Relaxed structures from a DFT study of S substituting for Ni at the metastable form of the coincidence interface of NiAl(110) with N-terminated wurtzite AlN(000-1)

They can include metastable forms and reference structures, such as a clean host or a free molecule. Learned potentials proposed many of the starting structures, and made any amorphous part.

A periodic cell (Al98N44Ni54), relaxed in r2SCAN with the first 38 atoms held:
196
Lattice="0 8.0993 0 -11.4542 0 0 0.1889 -0.3385 24.4539" pbc="T T T"
N -10.871 3.323 20.532
N -3.589 7.029 20.545
N -6.723 7.764 20.53
N -9.821 0.411 20.607
N -1.492 1.144 20.635
N -4.625 1.876 20.607
N -7.736 2.589 20.554
N -2.55 4.084 20.575
N -5.661 4.83 20.601
N -8.753 5.549 20.598
N -0.423 6.28 20.581
Al -6.376 1.395 21.144
Al -10.5 5.042 21.148
Al -2.197 5.852 21.076
Al -5.342 6.616 21.146
Al -3.248 0.661 21.201
Al -9.485 2.189 21.177
Al -1.157 2.929 21.226
Al -7.391 4.315 21.241
Al -8.442 7.317 21.246
Al -0.1 -0.074 21.276
Al -4.289 3.638 21.269
Ni -6.408 7.71 23.436
Ni -9.312 3.598 23.514
Ni -3.569 7.716 23.55
Ni -0.73 3.635 23.642
Al -10.753 1.602 23.724
Al -7.868 1.613 23.695
Al -4.984 1.639 23.67
Al -2.144 1.629 23.71
Ni -6.478 3.649 23.66
Ni -3.63 3.664 23.713
Al -7.865 5.667 23.731
Al -5.024 5.658 23.745
Ni -9.245 7.667 23.692
Ni -0.677 7.699 23.726
Al -10.72 5.675 23.776
Al -2.141 5.668 23.79
Al -10.921 3.988 1.212
Al -8.086 3.988 1.214
Al -2.348 4.004 1.244
Al -8.032 8.047 1.216
Al -5.224 8.059 1.174
Al -2.375 8.056 1.226
Ni -9.483 1.944 1.264
Ni -6.632 1.992 1.268
Ni -3.802 1.997 1.291
Ni -0.922 1.966 1.284
Al -5.225 4.004 1.253
Ni -9.471 6.021 1.313
Ni -6.646 6.009 1.313
Ni -3.806 6.034 1.285
Ni -0.901 6.029 1.293
Al -10.916 8.045 1.26
Ni -9.511 4.023 3.246
Ni -9.497 -0.028 3.289
Ni -6.636 -0.028 3.256
Ni -3.805 -0.014 3.257
Ni -0.94 -0.022 3.271
Al -10.944 1.999 3.272
Al -8.069 1.998 3.281
Al -5.224 2 3.289
Al -2.372 2.001 3.275
Ni -6.649 4.029 3.292
Ni -3.79 4.025 3.299
Ni -0.929 4.019 3.255
Al -10.952 6.048 3.302
Al -8.077 6.052 3.31
Al -5.209 6.056 3.299
Al -2.364 6.052 3.295
Al -10.963 0.003 5.296
Al -8.069 0.004 5.309
Al -5.226 -0.001 5.327
Al -2.387 -0.003 5.316
Ni -9.53 2.026 5.264
Ni -6.631 2.039 5.308
Ni -3.797 2.028 5.306
Ni -0.967 2.014 5.257
Al -5.215 4.049 5.322
Al -10.981 4.054 5.293
Al -8.106 4.053 5.294
Al -2.358 4.053 5.329
Ni -9.535 6.087 5.314
Ni -6.632 6.058 5.297
Ni -3.793 6.066 5.333
Ni -0.966 6.093 5.33
Al -11.002 2.048 7.241
Ni -9.534 0.018 7.342
Ni -0.945 0.026 7.335
Al -2.395 2.047 7.337
Al -8.098 2.051 7.257
Ni -9.574 4.076 7.312
Ni -6.667 4.078 7.317
Al -10.992 6.094 7.312
Al -8.083 6.111 7.282
Ni -6.651 0.036 7.386
Ni -3.805 0.03 7.388
Al -5.242 2.049 7.379
Ni -3.807 4.062 7.367
Ni -0.961 4.084 7.406
Al -5.222 6.106 7.368
Al -2.377 6.099 7.403
Ni -9.545 2.049 9.144
Ni -9.555 6.107 9.22
Ni -0.957 2.025 9.271
Al -5.315 4.087 9.348
Al -8.179 4.193 9.282
Ni -6.704 6.125 9.335
Al -8.105 0.033 9.407
Al -2.305 -0.001 9.372
Al -10.905 0.086 9.387
Al -5.253 0.08 9.426
Ni -6.86 2.13 9.386
Ni -3.803 2.079 9.441
Al -10.978 3.97 9.444
Al -2.395 4.111 9.406
Ni -3.848 6.129 9.507
Ni -0.793 6.066 9.476
Ni -10.967 2.041 11.21
Al -8.6 2.373 11.206
Ni -6.903 4.17 11.245
Ni -3.593 0.303 11.304
Ni -4.02 3.938 11.295
Al -10.559 5.984 11.342
Ni -8.157 6.669 11.264
Ni -0.731 7.935 11.3
Al -5.651 1.986 11.388
Al -2.082 2.291 11.386
Al -2.324 6.061 11.367
Al -5.352 6.217 11.359
N -9.398 2.162 12.947
N -1.182 2.829 13.043
N -6.243 1.455 13.139
N -10.533 5.178 13.07
N -8.388 7.302 13.096
N -0.088 -0.046 13.171
N -3.202 0.683 13.234
N -7.353 4.359 13.191
N -2.18 5.846 13.229
N -5.294 6.557 13.204
N -4.234 3.624 13.254
Al -9.771 0.386 13.595
Al -10.856 3.381 13.551
Al -7.649 2.625 13.731
Al -2.505 4.081 13.729
Al -8.731 5.552 13.673
Al -6.664 7.783 13.662
Al -1.448 1.092 13.768
Al -4.524 1.875 13.827
Al -5.624 4.789 13.759
Al -0.444 6.324 13.768
Al -3.563 7.039 13.774
N -9.792 0.398 15.537
N -10.838 3.332 15.498
N -1.457 1.119 15.649
N -7.716 2.586 15.61
N -2.487 4.063 15.635
N -8.759 5.536 15.588
N -0.419 6.278 15.649
N -6.675 7.762 15.591
N -4.579 1.858 15.693
N -5.631 4.8 15.656
N -3.55 7.012 15.671
Al -9.472 2.14 16.149
Al -0.065 -0.056 16.197
Al -3.2 0.673 16.241
Al -6.338 1.404 16.207
Al -1.114 2.881 16.187
Al -4.246 3.629 16.223
Al -7.385 4.358 16.19
Al -10.492 5.078 16.17
Al -2.166 5.823 16.219
Al -5.313 6.566 16.198
Al -8.43 7.306 16.15
N -0.094 -0.03 18.103
N -3.218 0.712 18.132
N -6.354 1.441 18.099
N -9.483 2.168 18.057
N -1.14 2.906 18.086
N -4.271 3.653 18.116
N -7.397 4.382 18.093
N -10.505 5.106 18.079
N -2.179 5.855 18.119
N -5.325 6.595 18.096
N -8.452 7.329 18.065
Al -6.711 7.779 18.644
Al -9.812 0.419 18.692
Al -1.471 1.157 18.714
Al -4.609 1.897 18.693
Al -7.74 2.624 18.653
Al -10.855 3.352 18.652
Al -2.526 4.089 18.68
Al -5.654 4.836 18.69
Al -8.762 5.574 18.68
Al -0.42 6.307 18.669
Al -3.576 7.048 18.653

A periodic cell (Al98N44Ni53S), relaxed in r2SCAN with the first 38 atoms held:
196
Lattice="0 8.0993 0 -11.4542 0 0 0.1889 -0.3385 24.4539" pbc="T T T"
N -10.871 3.323 20.532
N -3.589 7.029 20.545
N -6.723 7.764 20.53
N -9.821 0.411 20.607
N -1.492 1.144 20.635
N -4.625 1.876 20.607
N -7.736 2.589 20.554
N -2.55 4.084 20.575
N -5.661 4.83 20.601
N -8.753 5.549 20.598
N -0.423 6.28 20.581
Al -6.376 1.395 21.144
Al -10.5 5.042 21.148
Al -2.197 5.852 21.076
Al -5.342 6.616 21.146
Al -3.248 0.661 21.201
Al -9.485 2.189 21.177
Al -1.157 2.929 21.226
Al -7.391 4.315 21.241
Al -8.442 7.317 21.246
Al -0.1 -0.074 21.276
Al -4.289 3.638 21.269
Ni -6.408 7.71 23.436
Ni -9.312 3.598 23.514
Ni -3.569 7.716 23.55
Ni -0.73 3.635 23.642
Al -10.753 1.602 23.724
Al -7.868 1.613 23.695
Al -4.984 1.639 23.67
Al -2.144 1.629 23.71
Ni -6.478 3.649 23.66
Ni -3.63 3.664 23.713
Al -7.865 5.667 23.731
Al -5.024 5.658 23.745
Ni -9.245 7.667 23.692
Ni -0.677 7.699 23.726
Al -10.72 5.675 23.776
Al -2.141 5.668 23.79
Al -10.918 3.943 1.204
Al -8.081 3.941 1.21
Al -5.219 3.955 1.247
Al -2.341 3.958 1.236
Al -10.912 7.998 1.245
Al -8.027 8.001 1.203
Al -5.219 8.016 1.159
Al -2.37 8.012 1.21
Ni -9.481 1.898 1.259
Ni -6.627 1.945 1.253
Ni -0.918 1.922 1.28
Ni -3.794 1.951 1.273
Ni -9.465 5.969 1.295
Ni -6.639 5.959 1.309
Ni -3.802 5.987 1.278
Ni -0.899 5.983 1.278
Ni -9.512 3.909 3.241
Ni -6.623 7.962 3.225
Ni -3.791 7.967 3.218
Ni -0.931 7.964 3.241
Al -10.939 1.887 3.259
Al -8.067 1.887 3.261
Al -5.207 1.889 3.266
Al -2.358 1.888 3.259
Ni -6.637 3.923 3.284
Ni -3.775 3.91 3.289
Ni -0.922 3.901 3.252
Al -10.947 5.93 3.274
Al -8.073 5.933 3.292
Al -5.193 5.938 3.291
Al -2.354 5.936 3.277
Ni -9.496 7.96 3.255
Al -8.07 7.92 5.248
Ni -9.535 1.85 5.259
Ni -0.952 1.848 5.262
Ni -6.625 1.854 5.255
Ni -3.761 1.854 5.277
Al -10.963 3.877 5.283
Al -8.096 3.871 5.271
Al -5.2 3.869 5.306
Al -2.347 3.876 5.313
Ni -9.554 5.908 5.283
Ni -6.619 5.885 5.277
Ni -3.754 5.878 5.33
Ni -0.944 5.906 5.305
Al -10.977 7.927 5.25
Al -5.188 7.918 5.272
Al -2.354 7.922 5.267
Al -8.077 1.803 7.216
Al -8.102 5.843 7.224
Ni -9.581 7.895 7.218
Al -11.004 1.82 7.259
Al -5.211 1.807 7.272
Ni -9.545 3.826 7.312
Ni -6.665 3.812 7.288
Al -5.209 5.844 7.33
Al -10.975 5.852 7.325
Ni -6.632 7.831 7.252
Ni -3.7 7.888 7.292
Ni -0.94 7.904 7.324
Al -2.362 1.817 7.355
Ni -3.782 3.846 7.374
Ni -0.944 3.83 7.35
Al -2.33 5.851 7.404
Ni -9.541 1.776 9.127
Al -8.186 7.87 9.128
Ni -6.69 1.756 9.217
Ni -9.471 5.76 9.247
Ni -6.803 5.798 9.247
Al -5.097 7.843 9.177
Ni -3.897 1.857 9.342
Al -10.855 7.838 9.33
Ni -0.895 1.702 9.393
Al -8.149 3.723 9.356
Al -10.962 3.757 9.375
Al -2.364 3.774 9.386
Al -5.343 3.872 9.355
Al -2.315 7.813 9.416
Ni -3.794 5.813 9.49
Ni -0.768 5.819 9.532
S -6.627 0.128 10.832
Ni -8.276 6.762 11.236
Ni -0.624 -0.125 11.295
Al -10.39 1.896 11.33
Ni -1.039 3.301 11.32
Ni -3.955 3.727 11.28
Ni -7.07 4.518 11.321
Al -5.275 6.081 11.315
Al -2.767 1.517 11.402
Al -10.547 5.697 11.356
Al -2.228 5.674 11.367
Al -5.934 2.327 11.488
N -9.552 2.182 13.038
N -3.167 0.82 13.145
N -5.261 6.615 13.129
N -0.104 0.018 13.187
N -6.276 1.596 13.215
N -7.381 4.412 13.212
N -10.524 5.219 13.173
N -2.191 5.931 13.215
N -8.41 7.364 13.162
N -1.135 2.999 13.265
N -4.234 3.712 13.266
Al -6.664 7.859 13.636
Al -9.796 0.413 13.702
Al -7.784 2.669 13.685
Al -10.85 3.447 13.72
Al -8.739 5.628 13.707
Al -3.544 7.148 13.714
Al -1.416 1.227 13.787
Al -4.535 1.974 13.827
Al -2.512 4.159 13.782
Al -5.635 4.853 13.777
Al -0.449 6.387 13.776
N -9.804 0.433 15.61
N -7.751 2.635 15.601
N -10.829 3.391 15.628
N -8.76 5.585 15.621
N -3.554 7.091 15.625
N -6.666 7.809 15.574
N -1.462 1.177 15.67
N -4.575 1.912 15.691
N -2.512 4.136 15.682
N -5.64 4.857 15.662
N -0.432 6.332 15.664
Al -0.083 -0.009 16.228
Al -3.203 0.731 16.248
Al -6.35 1.461 16.176
Al -9.475 2.182 16.202
Al -1.128 2.944 16.213
Al -4.259 3.681 16.238
Al -7.397 4.394 16.193
Al -10.493 5.145 16.212
Al -2.182 5.892 16.225
Al -5.308 6.624 16.19
Al -8.417 7.347 16.167
N -0.103 0.001 18.125
N -3.224 0.741 18.137
N -6.357 1.468 18.084
N -9.481 2.191 18.096
N -1.152 2.939 18.109
N -4.282 3.681 18.127
N -7.398 4.405 18.099
N -10.509 5.148 18.112
N -2.189 5.894 18.126
N -5.322 6.625 18.091
N -8.444 7.355 18.079
Al -6.707 7.808 18.64
Al -9.811 0.439 18.698
Al -1.477 1.186 18.721
Al -4.617 1.923 18.691
Al -7.737 2.646 18.657
Al -10.859 3.379 18.654
Al -2.535 4.119 18.679
Al -5.659 4.863 18.689
Al -8.759 5.599 18.685
Al -0.429 6.338 18.679
Al -3.58 7.078 18.659

A periodic cell (Al98N44Ni54), relaxed in r2SCAN with the first 38 atoms held:
196
Lattice="0 8.0993 0 -11.4542 0 0 0.1889 -0.3385 24.4539" pbc="T T T"
N -10.871 3.323 20.532
N -3.589 7.029 20.545
N -6.723 7.764 20.53
N -9.821 0.411 20.607
N -1.492 1.144 20.635
N -4.625 1.876 20.607
N -7.736 2.589 20.554
N -2.55 4.084 20.575
N -5.661 4.83 20.601
N -8.753 5.549 20.598
N -0.423 6.28 20.581
Al -6.376 1.395 21.144
Al -10.5 5.042 21.148
Al -2.197 5.852 21.076
Al -5.342 6.616 21.146
Al -3.248 0.661 21.201
Al -9.485 2.189 21.177
Al -1.157 2.929 21.226
Al -7.391 4.315 21.241
Al -8.442 7.317 21.246
Al -0.1 -0.074 21.276
Al -4.289 3.638 21.269
Ni -6.408 7.71 23.436
Ni -9.312 3.598 23.514
Ni -3.569 7.716 23.55
Ni -0.73 3.635 23.642
Al -10.753 1.602 23.724
Al -7.868 1.613 23.695
Al -4.984 1.639 23.67
Al -2.144 1.629 23.71
Ni -6.478 3.649 23.66
Ni -3.63 3.664 23.713
Al -7.865 5.667 23.731
Al -5.024 5.658 23.745
Ni -9.245 7.667 23.692
Ni -0.677 7.699 23.726
Al -10.72 5.675 23.776
Al -2.141 5.668 23.79
Al -10.921 3.96 1.21
Al -8.084 3.96 1.214
Al -5.222 3.975 1.249
Al -2.344 3.975 1.241
Al -8.031 8.019 1.212
Al -5.219 8.033 1.169
Al -2.37 8.027 1.224
Ni -9.486 1.915 1.263
Ni -0.921 1.938 1.289
Ni -6.63 1.964 1.257
Ni -3.794 1.97 1.284
Ni -9.47 5.99 1.305
Ni -6.642 5.983 1.317
Ni -3.804 6.005 1.287
Ni -0.901 5.999 1.286
Al -10.918 8.015 1.257
Ni -9.515 3.955 3.244
Ni -6.628 8.011 3.24
Ni -3.796 8.012 3.248
Al -10.948 1.929 3.274
Al -8.075 1.931 3.271
Al -5.209 1.932 3.275
Al -2.361 1.929 3.278
Ni -0.926 3.946 3.258
Ni -6.643 3.961 3.287
Ni -3.784 3.956 3.29
Al -10.95 5.976 3.292
Al -8.073 5.979 3.307
Al -5.205 5.984 3.306
Al -2.362 5.981 3.291
Ni -9.503 8.004 3.276
Ni -0.939 8.002 3.275
Ni -9.546 1.917 5.271
Ni -6.624 1.911 5.256
Ni -3.775 1.924 5.299
Ni -0.962 1.911 5.289
Al -10.971 3.944 5.292
Al -8.101 3.939 5.28
Al -5.21 3.938 5.316
Al -2.356 3.944 5.319
Ni -6.628 5.944 5.313
Ni -3.776 5.947 5.342
Ni -9.543 5.978 5.304
Ni -0.959 5.985 5.316
Al -10.971 7.992 5.292
Al -8.072 7.986 5.271
Al -5.2 7.983 5.311
Al -2.383 7.989 5.32
Al -8.087 1.901 7.21
Al -10.995 1.893 7.288
Al -5.232 1.906 7.301
Ni -9.549 3.913 7.314
Ni -6.673 3.921 7.309
Al -10.988 5.94 7.316
Al -8.094 5.941 7.277
Ni -9.528 7.97 7.287
Ni -6.656 7.955 7.301
Ni -0.954 7.993 7.343
Al -2.378 1.895 7.383
Ni -3.792 3.931 7.372
Ni -0.958 3.917 7.359
Al -2.354 5.947 7.411
Al -5.218 5.967 7.365
Ni -3.776 7.98 7.419
Ni -9.492 1.878 9.159
Ni -6.758 1.94 9.209
Ni -9.524 5.886 9.236
Al -8.147 -0.11 9.302
Al -5.34 4.021 9.34
Ni -6.761 6.005 9.322
Al -10.867 7.93 9.321
Al -5.242 -0.059 9.361
Ni -0.887 1.765 9.425
Ni -3.933 1.962 9.388
Al -10.965 3.829 9.36
Al -8.163 3.912 9.371
Al -2.376 3.868 9.387
Al -2.335 7.9 9.433
Ni -3.81 5.942 9.506
Ni -0.791 5.894 9.508
Ni -6.767 0.263 11.123
Ni -0.625 -0.133 11.293
Al -10.419 1.93 11.313
Al -5.763 2.337 11.328
Ni -1.019 3.416 11.31
Ni -3.941 3.849 11.27
Ni -6.941 4.507 11.3
Al -5.345 6.273 11.346
Ni -8.29 6.569 11.274
Al -2.714 1.605 11.412
Al -10.627 5.69 11.35
Al -2.236 5.747 11.375
N -6.273 1.461 12.991
N -9.559 2.162 13.015
N -3.146 0.807 13.12
N -8.39 7.33 13.11
N -0.1 -0.004 13.186
N -1.137 2.979 13.245
N -7.354 4.371 13.183
N -10.524 5.202 13.171
N -2.186 5.919 13.236
N -5.233 6.594 13.197
N -4.236 3.666 13.255
Al -7.768 2.616 13.583
Al -9.789 0.388 13.671
Al -10.851 3.428 13.712
Al -8.729 5.58 13.689
Al -3.522 7.14 13.731
Al -6.652 7.783 13.654
Al -1.406 1.208 13.786
Al -4.544 1.918 13.769
Al -2.515 4.138 13.77
Al -5.616 4.822 13.759
Al -0.444 6.37 13.786
N -7.727 2.596 15.53
N -9.794 0.405 15.585
N -4.595 1.883 15.642
N -10.821 3.37 15.617
N -5.633 4.834 15.65
N -8.75 5.561 15.601
N -3.544 7.079 15.636
N -6.669 7.788 15.571
N -1.458 1.162 15.665
N -2.51 4.114 15.674
N -0.425 6.313 15.67
Al -0.076 -0.025 16.223
Al -3.205 0.72 16.239
Al -6.352 1.436 16.177
Al -9.456 2.158 16.17
Al -1.123 2.928 16.21
Al -4.26 3.653 16.216
Al -7.386 4.36 16.163
Al -10.486 5.124 16.205
Al -2.178 5.872 16.225
Al -5.3 6.6 16.182
Al -8.417 7.321 16.165
N -0.099 -0.008 18.121
N -3.226 0.736 18.129
N -6.355 1.456 18.078
N -9.471 2.178 18.073
N -1.147 2.929 18.105
N -4.28 3.663 18.111
N -7.396 4.386 18.078
N -10.503 5.135 18.105
N -2.187 5.882 18.125
N -5.321 6.611 18.085
N -8.442 7.34 18.073
Al -10.852 3.367 18.649
Al -6.705 7.795 18.64
Al -9.808 0.43 18.696
Al -1.476 1.178 18.72
Al -4.617 1.914 18.694
Al -7.735 2.635 18.657
Al -2.534 4.108 18.677
Al -5.658 4.849 18.682
Al -8.754 5.584 18.682
Al -0.425 6.327 18.677
Al -3.579 7.07 18.656

A periodic cell (Al98N44Ni53S), relaxed in r2SCAN with the first 38 atoms held:
196
Lattice="0 8.0993 0 -11.4542 0 0 0.1889 -0.3385 24.4539" pbc="T T T"
N -10.871 3.323 20.532
N -3.589 7.029 20.545
N -6.723 7.764 20.53
N -9.821 0.411 20.607
N -1.492 1.144 20.635
N -4.625 1.876 20.607
N -7.736 2.589 20.554
N -2.55 4.084 20.575
N -5.661 4.83 20.601
N -8.753 5.549 20.598
N -0.423 6.28 20.581
Al -6.376 1.395 21.144
Al -10.5 5.042 21.148
Al -2.197 5.852 21.076
Al -5.342 6.616 21.146
Al -3.248 0.661 21.201
Al -9.485 2.189 21.177
Al -1.157 2.929 21.226
Al -7.391 4.315 21.241
Al -8.442 7.317 21.246
Al -0.1 -0.074 21.276
Al -4.289 3.638 21.269
Ni -6.408 7.71 23.436
Ni -9.312 3.598 23.514
Ni -3.569 7.716 23.55
Ni -0.73 3.635 23.642
Al -10.753 1.602 23.724
Al -7.868 1.613 23.695
Al -4.984 1.639 23.67
Al -2.144 1.629 23.71
Ni -6.478 3.649 23.66
Ni -3.63 3.664 23.713
Al -7.865 5.667 23.731
Al -5.024 5.658 23.745
Ni -9.245 7.667 23.692
Ni -0.677 7.699 23.726
Al -10.72 5.675 23.776
Al -2.141 5.668 23.79
Al -10.9 3.972 1.206
Al -8.066 3.972 1.213
Al -5.205 3.985 1.249
Al -2.326 3.986 1.242
Al -8.013 8.029 1.21
Al -5.202 8.042 1.169
Al -2.352 8.039 1.224
Ni -9.467 1.929 1.258
Ni -6.614 1.973 1.252
Ni -3.777 1.98 1.286
Ni -0.9 1.95 1.288
Ni -9.452 6.003 1.307
Ni -6.626 5.991 1.314
Ni -3.788 6.016 1.284
Ni -0.883 6.009 1.286
Al -10.898 8.027 1.254
Ni -9.478 3.98 3.242
Ni -6.6 8.03 3.241
Ni -3.764 8.042 3.245
Al -10.911 1.956 3.27
Al -8.041 1.955 3.27
Al -5.182 1.957 3.273
Al -2.322 1.959 3.271
Ni -6.612 3.982 3.282
Ni -3.755 3.981 3.293
Ni -0.883 3.978 3.259
Al -10.91 6.004 3.293
Al -8.041 6.006 3.309
Al -5.177 6.011 3.3
Al -2.325 6.009 3.281
Ni -9.467 8.028 3.277
Ni -0.893 8.032 3.27
Al -10.91 -0.064 5.3
Al -8.028 -0.062 5.28
Al -5.16 -0.066 5.301
Al -2.322 -0.067 5.294
Ni -9.498 1.959 5.26
Ni -6.581 1.964 5.259
Ni -3.718 1.966 5.282
Ni -0.903 1.956 5.287
Al -10.915 3.987 5.303
Al -8.048 3.987 5.282
Al -5.165 3.987 5.316
Al -2.301 3.989 5.308
Ni -9.495 6.018 5.315
Ni -6.579 6.002 5.318
Ni -3.721 6.002 5.316
Ni -0.903 6.023 5.305
Al -8.039 1.972 7.205
Ni -9.461 -0.072 7.335
Ni -6.597 -0.055 7.325
Ni -3.688 -0.056 7.349
Ni -0.9 -0.053 7.31
Al -10.926 1.956 7.295
Al -5.129 1.966 7.278
Ni -9.462 3.988 7.326
Ni -6.612 4.007 7.333
Ni -3.702 3.982 7.34
Al -10.94 6.003 7.323
Al -8.028 6.026 7.264
Al -5.135 6.021 7.337
Al -2.302 1.959 7.385
Ni -0.913 3.976 7.362
Al -2.298 6.004 7.41
Ni -6.594 1.934 9.145
Ni -9.448 1.895 9.191
Ni -9.461 5.997 9.231
Al -10.842 -0.108 9.327
Al -5.17 -0.06 9.316
Al -10.871 3.939 9.309
Al -5.212 4.015 9.312
Ni -6.622 6.047 9.286
Al -8.02 -0.093 9.382
Al -2.231 -0.097 9.377
Ni -3.807 1.967 9.435
Al -2.34 3.963 9.411
Al -8.03 4.162 9.368
Ni -0.801 1.895 9.464
Ni -0.759 5.941 9.54
Ni -3.798 6.022 9.516
S -7.993 2.422 10.777
Ni -3.663 0.005 11.22
Ni -0.814 3.805 11.24
Ni -0.647 -0.076 11.284
Al -5.586 1.779 11.303
Ni -3.972 3.83 11.277
Al -5.391 6.184 11.326
Ni -8.133 6.615 11.275
Al -10.544 1.917 11.352
Al -10.554 5.804 11.354
Al -2.284 5.943 11.405
Al -2.347 1.975 11.52
N -3.21 0.759 13.127
N -6.264 1.454 13.06
N -9.681 2.14 13.067
N -1.261 2.889 13.111
N -8.454 7.317 13.095
N -0.153 -0.053 13.202
N -4.295 3.659 13.218
N -10.582 5.178 13.15
N -5.34 6.554 13.163
N -7.435 4.399 13.26
N -2.228 5.877 13.279
Al -7.802 2.637 13.538
Al -6.719 7.794 13.627
Al -9.841 0.366 13.685
Al -10.935 3.402 13.702
Al -8.767 5.563 13.719
Al -3.607 7.079 13.734
Al -1.461 1.114 13.817
Al -4.594 1.92 13.802
Al -2.586 4.118 13.767
Al -5.721 4.786 13.757
Al -0.492 6.332 13.804
N -7.775 2.567 15.529
N -9.843 0.387 15.597
N -10.898 3.36 15.601
N -8.818 5.56 15.631
N -3.599 7.055 15.638
N -6.714 7.768 15.566
N -1.504 1.143 15.674
N -4.622 1.874 15.666
N -2.547 4.085 15.664
N -5.658 4.813 15.657
N -0.47 6.296 15.683
Al -7.432 4.342 16.12
Al -0.111 -0.046 16.235
Al -3.254 0.695 16.248
Al -6.397 1.42 16.166
Al -9.5 2.147 16.153
Al -1.172 2.908 16.23
Al -4.298 3.64 16.233
Al -10.535 5.109 16.217
Al -2.223 5.851 16.22
Al -5.354 6.58 16.185
Al -8.458 7.312 16.174
N -0.124 -0.017 18.128
N -3.249 0.722 18.134
N -6.378 1.447 18.076
N -9.501 2.174 18.065
N -1.174 2.917 18.114
N -4.3 3.656 18.122
N -7.42 4.378 18.065
N -10.532 5.122 18.113
N -2.212 5.869 18.122
N -5.347 6.603 18.089
N -8.466 7.337 18.082
Al -7.758 2.631 18.645
Al -6.727 7.79 18.64
Al -9.828 0.426 18.694
Al -1.499 1.166 18.724
Al -4.64 1.904 18.692
Al -10.874 3.357 18.652
Al -2.557 4.1 18.683
Al -5.686 4.84 18.677
Al -8.773 5.574 18.673
Al -0.448 6.317 18.677
Al -3.604 7.056 18.656
